Relaxed structures from a DFT study of a free-standing (101) film of 5 cation layers cut from tetragonal (P42/nmc) Hf0.5Zr0.5O2; indexed on a 3.6 × 3.6 × 5.2 Å cell, Hf and Zr in alternate planes, with 1 × (O replaced by 2 F) on each face per 45 Å² cell

They can include metastable forms, forms that only their symmetry keeps from distorting, and reference structures, such as a clean host or a free molecule. Many lattices were held, and may come from another functional. Learned potentials proposed many of the starting structures, and made any amorphous part.

A film (4 F, 10 Hf, 38 O and 10 Zr atoms), relaxed in r2SCAN+rVV10:
62
Lattice="7.1594 0 0 3.5797 6.2971 0 0 0 29.9" pbc="T T F"
F 5.244 1.417 6.978
F 6.82 6.217 8.001
O 0.144 0.158 8.401
O 8.981 3.617 8.474
O 5.346 3.711 8.51
Zr 5.472 1.45 8.866
Hf 3.57 4.54 9.043
Zr 1.747 1.368 9.213
Hf 7.163 4.498 9.196
O 3.639 2.068 9.669
O 7.136 2.357 9.695
O 8.759 5.862 9.849
O 5.587 5.801 10.075
O 3.539 4.378 11.049
O 7.253 4.341 11.235
O 1.766 1.692 11.372
O 5.404 1.602 11.523
Hf 3.602 2.491 11.99
Zr 8.94 5.677 11.951
Hf 7.142 2.471 12.074
Zr 5.393 5.636 12.08
O 3.571 0.245 12.625
O 7.191 0.192 12.612
O 5.343 3.752 12.881
O 9.05 3.777 12.911
O 3.621 2.321 14.075
O 7.174 2.326 14.104
O 5.388 5.908 14.404
O 8.961 5.918 14.373
Zr 8.982 3.631 14.946
Hf 7.163 0.439 14.993
Hf 3.607 0.475 14.971
Zr 5.368 3.591 14.982
O 7.173 4.48 15.543
O 3.599 4.473 15.575
O 1.832 1.733 15.835
O 5.372 1.73 15.868
O 7.141 0.287 17.022
O 3.64 0.298 17.07
O 5.406 3.849 17.322
O 8.948 3.905 17.334
Hf 7.163 4.719 17.849
Zr 1.823 1.582 17.873
Zr 5.372 1.58 17.968
Hf 3.612 4.698 18.004
O 3.569 2.494 18.402
O 7.207 2.412 18.577
O 5.302 5.994 18.729
O 9.098 5.984 18.895
O 7.068 4.599 19.857
O 3.807 4.472 20.114
O 1.835 1.72 20.232
O 5.329 2.034 20.264
Hf 7.219 2.72 20.713
Zr 5.391 5.874 20.77
Zr 8.974 5.784 20.917
Hf 3.495 2.604 21.052
O 3.628 0.391 21.448
O 7.153 0.478 21.461
O 8.843 3.865 21.569
F 5.903 4.081 21.925
F 3.811 2.723 22.922
